Relaxed crystal structures

ErH2 (Fm-3m), relaxed in r2SCAN:
{"group": "Fm-3m", "cell": {"a": 5.096}, "sites": [["Er", "4a", 0, 0, 0], ["H", "8c", 0.25, 0.25, 0.25]]}

TaH2 (Pnma), relaxed in r2SCAN:
{"group": "Pnma", "cell": {"a": 5.233, "b": 3.177, "c": 5.46}, "sites": [["Ta", "4c", 0.2664, 0.25, 0.0711], ["H", "4c", 0.392, 0.25, 0.4138], ["H", "4c", 0.0479, 0.25, 0.6601]]}

MoH2 (P63mc), relaxed in PBE:
{"group": "P6_3mc", "cell": {"a": 3.15, "c": 4.874}, "sites": [["Mo", "2b", "1/3", "2/3", 0.25], ["H", "2b", "1/3", "2/3", 0.6249], ["H", "2a", 0, 0, 0.3588]]}

TaH2 (R3m), relaxed in r2SCAN:
{"group": "R3m", "cell": {"a": 3.228, "c": 22.938}, "sites": [["Ta", "3a", 0, 0, 0], ["Ta", "3a", 0, 0, 0.7781], ["Ta", "3a", 0, 0, 0.2256], ["H", "3a", 0, 0, 0.6913], ["H", "3a", 0, 0, 0.3081], ["H", "3a", 0, 0, 0.0823], ["H", "3a", 0, 0, 0.4652], ["H", "3a", 0, 0, 0.8602], ["H", "3a", 0, 0, 0.5703]]}

TaH2 (P-3m1), relaxed in r2SCAN:
{"group": "P-3m1", "cell": {"a": 3.214, "c": 5.157}, "sites": [["Ta", "2d", "1/3", "2/3", 0.2538], ["H", "2d", "1/3", "2/3", 0.8829], ["H", "2c", 0, 0, 0.3238]]}

TiH2 (P63mc), relaxed in PBE:
{"group": "P6_3mc", "cell": {"a": 3.054, "c": 5.489}, "sites": [["Ti", "2b", "1/3", "2/3", 0.25], ["H", "2b", "1/3", "2/3", 0.6013], ["H", "2a", 0, 0, 0.3488]]}
